Relaxed structures from a DFT study of the reaction H2O* → OH* + H* on Si-terminated tetragonal MoSi2(112) precovered with 14.5 O per nm²

They can include metastable forms and reference structures, such as a clean host or a free molecule. Learned potentials proposed many of the starting structures, and made any amorphous part.

A slab (Mo24O18Si60), relaxed in rev-vdW-DF2 with the first 48 atoms held:
102
Lattice="12.8556 0 0 -3.222 9.6417 0 0 0 25" pbc="T T F"
Si 3.178 3.18 6
Si 9.606 3.18 6
Si -0.039 6.394 6
Si 6.389 6.394 6
Si 3.172 9.608 6
Si 9.6 9.608 6
Si 5.609 2.397 6.673
Si 12.036 2.397 6.673
Si 2.392 5.611 6.673
Si 8.82 5.611 6.673
Si -0.825 8.825 6.673
Si 5.603 8.825 6.673
Mo 1.581 1.583 7.321
Mo 8.009 1.583 7.321
Mo 4.793 4.797 7.321
Mo 11.22 4.797 7.321
Mo 1.576 8.011 7.321
Mo 8.004 8.011 7.321
Si 3.982 0.769 7.968
Si 10.41 0.769 7.968
Si 0.765 3.983 7.968
Si 7.193 3.983 7.968
Si 3.977 7.197 7.968
Si 10.404 7.197 7.968
Si 3.196 3.199 8.641
Si 9.624 3.199 8.641
Si -0.02 6.413 8.641
Si 6.407 6.413 8.641
Si 3.191 9.627 8.641
Si 9.619 9.627 8.641
Mo 5.597 2.385 9.289
Mo 12.024 2.385 9.289
Mo 2.38 5.599 9.289
Mo 8.808 5.599 9.289
Mo -0.836 8.813 9.289
Mo 5.591 8.813 9.289
Si 1.57 1.571 9.937
Si 7.997 1.571 9.937
Si 4.781 4.785 9.937
Si 11.209 4.785 9.937
Si 1.564 7.999 9.937
Si 7.992 7.999 9.937
Si 4 0.787 10.609
Si 10.428 0.787 10.609
Si 0.784 4.001 10.609
Si 7.212 4.001 10.609
Si 3.995 7.215 10.609
Si 10.423 7.215 10.609
Mo 3.187 3.199 11.164
Mo -0.003 6.417 11.168
Mo 6.388 6.438 11.23
Mo 9.62 9.619 11.175
Mo 3.168 9.593 11.254
Mo 9.633 3.189 11.362
Si -0.689 2.235 11.881
Si 5.556 2.363 12.046
Si 2.388 5.518 11.964
Si 5.561 8.819 12.033
Si -0.847 8.874 11.969
Si 8.764 5.632 12.17
Si 1.722 1.699 12.513
Si 4.846 4.86 12.517
Si -1.586 5.064 12.512
Si 8.159 8.069 12.53
Si 8.043 1.599 12.559
Si 1.6 7.943 12.564
Mo 0.773 3.939 13.15
Mo 7.138 3.98 13.104
Mo -2.396 7.281 13.124
Mo 4.036 0.848 13.211
Mo 3.92 7.179 13.222
Mo 10.476 0.709 13.274
Si 10.998 3.157 13.75
O 0.935 8.418 14.102
Si 2.219 5.704 14.521
Si 5.455 8.623 14.575
O 0.503 5.471 14.705
O -0.176 0.732 14.757
O 3.951 2.603 14.834
O 5.555 6.998 14.939
Si 0.111 2.34 15.049
Si 5.623 3.187 15.005
Si 6.56 5.592 15.015
Si -2.478 8.98 14.957
O 3.894 9.004 14.983
O 6.657 9.578 15.033
Si 5.822 0.464 15.142
Si 2.438 3.314 15.102
Si -0.943 6.343 15.082
O 2.253 0.011 15.434
O 11.391 2.862 15.373
Si 9.424 6.671 15.416
Si 0.34 8.697 15.662
O 6.325 1.892 15.792
O 2.825 4.788 15.775
O 7.935 6.078 15.794
O 5.707 4.529 15.994
O 10.664 5.643 15.951
O 1.361 2.534 16.125
O -0.134 7.28 16.244
O 9.634 8.145 16.2
O 1.63 9.41 16.334
